Relaxed structures: AuSn with Fe on 1 of 10 Au sites and Pb on 2 of 10 Sn sites

The cell and atoms relaxed within their starting symmetry. The learned potential PET-MAD chose the sites of any additives.

The crystal (Au9FePb2Sn8), relaxed in r2SCAN:
{"group": "P-1", "cell": {"a": 7.053, "b": 7.59, "c": 9.432, "alpha": 113.72, "beta": 91.77, "gamma": 90.03}, "sites": [["Au", "1a", 0, 0, 0], ["Au", "2i", 0.1034, 0.2897, 0.6123], ["Au", "2i", 0.2119, 0.6076, 0.1913], ["Au", "2i", 0.3042, 0.9075, 0.7993], ["Au", "2i", 0.4085, 0.2077, 0.4104], ["Fe", "1e", 0.5, 0.5, 0], ["Pb", "2i", 0.0539, 0.3217, 0.305], ["Sn", "2i", 0.158, 0.288, 0.9079], ["Sn", "2i", 0.2486, 0.9124, 0.4939], ["Sn", "2i", 0.3547, 0.8775, 0.0922], ["Sn", "2i", 0.4463, 0.5214, 0.7127]]}
